Relaxed crystal structures

PbFe2O4 (Ama2), relaxed in r2SCAN+U:
{"group": "Ama2", "cell": {"a": 8.793, "b": 9.348, "c": 5.3}, "sites": [["Pb", "4b", 0.25, 0.0222, 0.94], ["Fe", "8c", 0.053, 0.34, -0.0326], ["O", "4a", 0, 0, 0.2838], ["O", "8c", 0.0665, 0.178, 0.7596], ["O", "4b", 0.25, 0.3669, 0.0982]]}

PbFe2O4 (Ama2), relaxed in r2SCAN+U:
{"group": "Ama2", "cell": {"a": 8.65, "b": 9.518, "c": 5.337}, "sites": [["Pb", "4b", 0.25, 0.033, 0], ["Fe", "8c", 0.0512, 0.1744, 0.4615], ["O", "4a", 0, 0, 0.3316], ["O", "4b", 0.25, 0.192, 0.3203], ["O", "8c", 0.0643, 0.1818, 0.8109]]}

PbFe2O4 (P1), relaxed in r2SCAN+U:
{"group": "P1", "cell": {"a": 5.303, "b": 5.401, "c": 5.339, "alpha": 64.89, "beta": 65.39, "gamma": 61.92}, "sites": [["Pb", "1a", 0.877, 0.903, 0.388], ["Fe", "1a", 0.5663, 0.6245, 0.1814], ["Fe", "1a", 0.3028, 0.3744, 0.9408], ["O", "1a", 0.2913, -0.0022, 0.0562], ["O", "1a", 0.9405, 0.607, 0.1494], ["O", "1a", 0.6212, 0.3466, 1.0286], ["O", "1a", 0.3284, 0.5462, 0.5542]]}

Pb2Fe2O5 (P4mm), relaxed in r2SCAN+U:
{"group": "P4mm", "cell": {"a": 3.926, "c": 8.341}, "sites": [["Pb", "1a", 0, 0, 0], ["Pb", "1a", 0, 0, 0.486], ["Fe", "1b", 0.5, 0.5, 0.1662], ["Fe", "1b", 0.5, 0.5, 0.7144], ["O", "1b", 0.5, 0.5, 0.9355], ["O", "2c", 0.5, 0, 0.1863], ["O", "2c", 0.5, 0, 0.6479]]}
